Relaxed point defects in Mo2O3 (R-3c)

Each is one defect in a periodic cell, named by the atoms that it adds and removes. Nearby atoms may have rearranged, and its site needn't be the most stable one. Unless it was free, the lattice is the bulk crystal's, which may come from another functional.

One Mo vacancy (Mo31O48), relaxed in r2SCAN+U:
79
Lattice="5.293 9.1677 0 0 -18.3354 0 0 6.1118 -9.9234" pbc="T T T"
Mo 2.635 -4.563 -9.75
Mo 5.287 0.017 -9.75
Mo 2.635 4.597 -9.75
Mo 5.283 9.185 -9.741
O 0.991 -10.695 -8.669
O 0.805 -7.502 -8.669
O 3.636 -6.106 -8.696
O 0.802 -4.686 -8.669
O 3.474 -2.928 -8.669
O 0.983 -1.543 -8.678
O 3.451 -0.078 -8.696
O 0.846 1.657 -8.678
O 3.657 3.071 -8.669
O 0.799 4.507 -8.669
O 3.471 6.236 -8.697
O 3.436 9.106 -8.678
Mo 2.625 -7.605 -7.609
Mo 2.658 1.547 -7.609
Mo 5.275 6.11 -7.609
Mo 5.284 -3.039 -7.532
Mo 2.64 -1.501 -7.279
Mo 2.644 7.649 -7.279
Mo 5.273 12.239 -7.279
Mo 5.283 3.073 -7.233
O 4.331 -4.492 -6.301
O 4.502 -1.487 -6.301
O 1.725 6.03 -6.301
O 1.809 -9.054 -6.195
O 1.644 -3.04 -6.195
O 1.819 0.127 -6.204
O 1.812 2.977 -6.195
O 4.464 7.546 -6.204
O 4.274 10.714 -6.204
O 1.835 -6.115 -6.15
O 4.344 1.486 -6.15
O 4.378 4.681 -6.149
Mo 2.778 -4.488 -5.172
Mo 5.281 -0.145 -5.172
Mo 2.498 4.684 -5.172
Mo 5.283 9.185 -5.145
Mo 2.633 -7.606 -4.783
Mo 2.653 1.54 -4.783
Mo 5.271 6.118 -4.783
O 1.138 -13.829 -3.764
O 0.822 -10.4 -3.764
O 0.761 -7.744 -3.793
O 3.487 -5.957 -3.759
O 1.033 -4.602 -3.793
O 3.304 -3.221 -3.764
O 3.654 -0.024 -3.759
O 3.469 3.23 -3.793
O 3.416 6.033 -3.759
O 3.643 -9.139 -3.728
O 0.801 -1.41 -3.728
O 0.821 1.432 -3.728
Mo 0.026 -15.237 -2.7
Mo 2.597 -10.66 -2.7
Mo 2.641 -1.554 -2.7
Mo 5.283 3.073 -2.703
Mo 2.618 -4.592 -2.306
Mo 5.271 0.046 -2.307
Mo 2.668 4.598 -2.306
Mo 5.284 9.185 -2.303
O 1.815 -12.091 -1.256
O 4.465 -7.491 -1.26
O 4.471 -4.677 -1.256
O 4.271 -1.516 -1.256
O 1.837 -0.104 -1.26
O 4.255 7.646 -1.26
O 1.811 -9.251 -1.246
O 1.611 -6.139 -1.246
O 1.813 -2.939 -1.246
O 4.435 1.692 -1.246
O 1.639 3.074 -1.246
O 4.511 4.498 -1.246
Mo 2.643 -7.635 -0.179
Mo 5.283 -3.039 -0.191
Mo 2.623 1.546 -0.179
Mo 5.291 6.14 -0.179
